Relaxed surfaces of Y6Ni2Ag (Immm)

Miller indices refer to the conventional cell with roughly a = 9.4 Å, b = 9.6 Å, c = 10.0 Å. A slab's termination, or an adsorbate's site, needn't be the most stable one. Unless it was free, the lattice is the bulk crystal's, which may come from another functional.

A (110) slab (8 Ag, 16 Ni and 48 Y atoms), relaxed in r2SCAN:
72
Lattice="9.8841 0 0 0 13.4709 0 0 0 28.7672" pbc="T T F"
Ag 0 2.622 8.035
Ag 4.942 3.83 8.15
Y 4.942 6.991 8.582
Y 0 13.196 8.58
Y 1.978 4.812 8.982
Y 7.906 4.812 8.982
Y 3.034 11.412 9.103
Y 6.85 11.412 9.103
Y 3.166 1.415 9.573
Y 6.718 1.415 9.573
Y 1.701 8.203 9.728
Y 8.183 8.203 9.728
Ni 0 6.026 10.226
Ni 4.942 12.676 10.286
Ni 1.339 13.411 10.847
Ni 8.545 13.411 10.847
Y 0 2.552 10.929
Ni 3.613 6.77 10.873
Ni 6.271 6.77 10.873
Y 4.942 4.271 11.089
Y 4.942 9.336 11.069
Y 0 10.935 11.213
Ni 4.942 1.133 11.733
Ni 0 7.888 11.934
Y 1.705 5.528 12.352
Y 8.179 5.528 12.352
Y 3.21 12.266 12.423
Y 6.674 12.266 12.423
Y 2.831 2.182 12.98
Y 7.053 2.182 12.98
Y 2.199 8.909 13.09
Y 7.685 8.909 13.09
Y 0 0.049 13.511
Y 4.942 6.729 13.539
Ag 0 3.588 14.348
Ag 4.942 3.606 14.403
Ag 0 10.34 14.365
Ag 4.942 10.358 14.42
Y 0 7.217 15.228
Y 4.942 0.426 15.256
Y 2.743 5.037 15.677
Y 7.141 5.037 15.677
Y 2.111 11.764 15.787
Y 7.773 11.764 15.787
Y 1.732 1.68 16.344
Y 8.153 1.68 16.344
Y 3.237 8.418 16.415
Y 6.647 8.418 16.415
Ni 4.942 6.058 16.833
Ni 0 12.813 17.034
Y 4.942 3.011 17.554
Y 0 4.61 17.698
Y 0 9.675 17.678
Y 4.942 11.394 17.839
Ni 3.603 0.535 17.92
Ni 6.281 0.535 17.92
Ni 1.329 7.176 17.894
Ni 8.555 7.176 17.894
Ni 0 1.27 18.481
Ni 4.942 7.92 18.542
Y 3.241 5.743 19.039
Y 6.643 5.743 19.039
Y 1.776 12.531 19.195
Y 8.108 12.531 19.195
Y 1.908 2.534 19.664
Y 7.976 2.534 19.664
Y 2.964 9.134 19.785
Y 6.92 9.134 19.785
Y 4.942 0.75 20.187
Y 0 6.955 20.185
Ag 0 10.116 20.617
Ag 4.942 11.324 20.733

A (110) slab (4 Ag, 8 Ni and 24 Y atoms), relaxed in r2SCAN with the first 13 atoms held:
36
Lattice="8.354 0 0 -2.5069 7.969 0 0 0 28.0741" pbc="T T F"
Ni 1.955 4.695 12.036
Y 2.793 1.955 12.3
Y 4.82 4.718 12.3
Y -0.297 3.435 13.081
Y 2.481 7.221 13.081
Y -2.48 7.949 13.691
Ag 5.447 2.133 14.384
Ag 0.017 6.117 14.384
Y 2.513 4.285 15.077
Y 2.837 0.83 15.686
Y 5.907 5.013 15.686
Y -0.253 2.31 16.467
Y 3.568 7.517 16.467
Ag 6.104 1.651 7.989
Ag -0.065 6.177 8.219
Y -2.469 7.941 8.557
Y 3.274 1.296 9.001
Y 5.594 4.457 9.001
Y 0.633 3.45 9.7
Y 2.746 6.33 9.7
Ni 3.384 3.647 10.21
Ni 0.702 1.062 10.896
Y 6.21 1.573 10.925
Ni 5.045 6.981 10.896
Y -0.508 6.502 11.228
Ni -1.888 7.515 16.803
Y 0.559 5.719 17.61
Y 4.692 2.687 17.824
Ni 1.785 3.209 17.969
Ni 3.322 5.304 17.969
Ni 7.37 0.722 18.6
Y 1.809 0.792 19.038
Y 5.634 6.006 19.038
Y -0.784 3.054 19.752
Y 2.699 7.8 19.752
Y 2.717 4.136 20.218

A (100) slab (6 Ag, 12 Ni and 36 Y atoms), relaxed in r2SCAN:
54
Lattice="9.6367 0 0 0 9.8841 0 0 0 28.8065" pbc="T T F"
Y 4.818 3.208 7.888
Y 4.818 6.676 7.888
Y 2.9 0 8.109
Y 6.737 0 8.109
Ni 4.818 1.293 9.57
Ni 4.818 8.591 9.57
Y 1.897 2.853 9.655
Y 7.74 2.853 9.655
Ni 3.585 4.942 9.67
Ni 6.051 4.942 9.67
Y 1.897 7.031 9.655
Y 7.74 7.031 9.655
Ag 0 0 9.767
Ag 0 4.942 10.458
Y 4.818 3.192 11.549
Y 4.818 6.692 11.549
Y 3.062 0 11.573
Y 6.574 0 11.573
Y 0 1.791 12.463
Y 0 8.093 12.463
Y 1.867 4.942 12.63
Y 7.77 4.942 12.63
Ni 1.206 0 14.403
Ag 4.818 0 14.403
Ni 8.431 0 14.403
Y 2.863 2.119 14.403
Y 6.774 2.119 14.403
Ni 0 3.675 14.403
Ag 4.818 4.942 14.403
Ni 0 6.209 14.403
Y 2.863 7.765 14.403
Y 6.774 7.765 14.403
Y 1.867 4.942 16.177
Y 7.77 4.942 16.177
Y 0 1.791 16.344
Y 0 8.093 16.344
Y 3.062 0 17.233
Y 6.574 0 17.233
Y 4.818 3.192 17.258
Y 4.818 6.692 17.258
Ag 0 4.942 18.349
Ag 0 0 19.039
Ni 3.585 4.942 19.137
Ni 6.051 4.942 19.137
Ni 4.818 1.293 19.236
Y 1.897 2.853 19.151
Y 7.74 2.853 19.151
Y 1.897 7.031 19.151
Y 7.74 7.031 19.151
Ni 4.818 8.591 19.236
Y 2.9 0 20.697
Y 6.737 0 20.697
Y 4.818 3.208 20.919
Y 4.818 6.676 20.919

A (101) slab (4 Ag, 8 Ni and 24 Y atoms), relaxed in r2SCAN with the first 13 atoms held:
36
Lattice="8.354 0 0 2.7959 7.8723 0 0 0 28.1341" pbc="T T F"
Y 5.617 0.35 12.677
Y 2.21 5.176 12.677
Y 8.582 2.28 12.984
Y 5.02 7.324 12.984
Y 5.3 3.742 13.539
Ni 3.064 2.163 13.668
Ag 7.954 5.616 14.466
Ni 1.694 1.196 15.265
Y 10.608 7.49 15.394
Y 4.531 1.08 15.949
Y 2.534 3.908 15.949
Y 7.495 3.009 16.255
Y 5.344 6.056 16.255
Ag 2.899 2.047 8.099
Y 5.386 3.802 8.548
Ni 7.63 5.387 8.647
Y 5.6 0.193 9.212
Y 2.056 5.212 9.212
Y 8.424 2.379 9.434
Y 5.061 7.142 9.434
Ni 6.154 2.509 10.874
Ni 4.424 4.959 10.874
Y 3.303 2.332 10.998
Ag 10.906 7.7 11.044
Y 7.331 5.176 11.175
Y 8.605 6.076 17.747
Ag 4.942 3.49 17.894
Y 1.489 1.051 17.952
Ni 6.983 0.871 18.088
Ni 3.157 6.289 18.088
Y 4.702 0.971 19.539
Y 2.488 4.106 19.539
Y 7.485 3.208 19.658
Y 5.528 5.979 19.658
Ni 8.36 5.903 20.269
Y 10.621 7.499 20.364

A (011) slab (8 Ag, 16 Ni and 48 Y atoms), relaxed in r2SCAN:
72
Lattice="8.354 0 0 -2.2515 15.5537 0 0 0 29.0999" pbc="T T F"
Ag 0.237 0.161 8.127
Y 2.906 1.964 8.054
Y 5.976 9.788 8.082
Y 7.771 3.187 8.847
Y 0.514 13.856 8.848
Y 5.806 6.107 8.86
Y 2.512 10.961 8.861
Ni 4.892 3.357 8.969
Ni -0.368 11.123 8.968
Y 5.63 0.52 9.806
Y 2.538 5.01 9.799
Y 0.287 8.314 9.79
Y 5.596 12.821 9.798
Ni -0.43 5.414 10.335
Ni 2.633 13.178 10.351
Y 3.747 8.253 10.912
Y 0.736 0.5 10.973
Ag 3.21 2.164 10.982
Ag 6.217 9.954 11.001
Y 5.588 3.827 11.438
Y 0.297 11.578 11.434
Ni 1.2 6.514 11.767
Ni 4.222 14.271 11.829
Y 0.577 3.703 12.33
Y 6.695 6.979 12.325
Y 3.638 11.458 12.336
Y 1.404 14.739 12.341
Y 6.595 1.024 13.347
Y 3.346 5.788 13.349
Y 1.302 8.776 13.348
Y -1.945 13.54 13.347
Ni 1.07 0.728 13.623
Ni 4.14 8.521 13.566
Y 3.303 2.263 14.005
Y 6.389 10.043 14.016
Ag 5.986 4.097 14.548
Ag 0.695 11.851 14.552
Y 0.291 5.905 15.084
Y 3.377 13.685 15.095
Ni 2.54 7.427 15.534
Ni 5.611 15.22 15.477
Y 0.271 2.408 15.753
Y 5.378 7.172 15.752
Y 3.334 10.159 15.751
Y 0.085 14.924 15.753
Y 5.277 1.209 16.759
Y 3.043 4.49 16.764
Y -0.014 8.969 16.775
Y 6.104 12.245 16.77
Ni 2.458 1.677 17.271
Ni 5.481 9.434 17.333
Y 6.384 4.37 17.665
Y 1.093 12.121 17.662
Ag 0.464 5.994 18.099
Ag 3.471 13.784 18.118
Y 5.944 15.448 18.127
Y 2.934 7.695 18.188
Ni 4.047 2.77 18.749
Ni -1.244 10.534 18.765
Y 1.084 3.127 19.301
Y 6.393 7.634 19.31
Y 4.143 10.938 19.301
Y 1.051 15.428 19.294
Ni 7.048 4.825 20.132
Ni 1.788 12.591 20.131
Y 4.168 4.987 20.239
Y 0.874 9.841 20.24
Y 6.166 2.092 20.252
Y -1.09 12.76 20.253
Ag 0.341 0.234 20.973
Y 0.705 6.16 21.018
Y 3.775 13.984 21.046
